Relaxed structures from a DFT study of a free-standing (001) film of 2 cation layers cut from α-PbO2-type (Pbcn) GeO2; indexed on a 4.3 × 5.3 × 4.8 Å cell, bare

They can include metastable forms, forms that only their symmetry keeps from distorting, and reference structures, such as a clean host or a free molecule. Many lattices were held, and may come from another functional. Learned potentials proposed many of the starting structures, and made any amorphous part.

A film (4 Ge and 8 O atoms), relaxed in r2SCAN+rVV10:
12
Lattice="4.3053 0 0 0 5.3237 0 0 0 18.2" pbc="T T F"
O 3.304 0.055 7.016
O 3.132 2.716 7.016
Ge 3.704 1.416 8.015
Ge 2.732 4.078 8.014
O 1.045 1.731 8.535
O 1.086 4.392 8.535
O 3.198 0.918 9.665
O 3.239 3.58 9.665
Ge 1.552 1.231 10.186
Ge 0.58 3.893 10.185
O 1.151 2.593 11.184
O 0.98 5.255 11.184
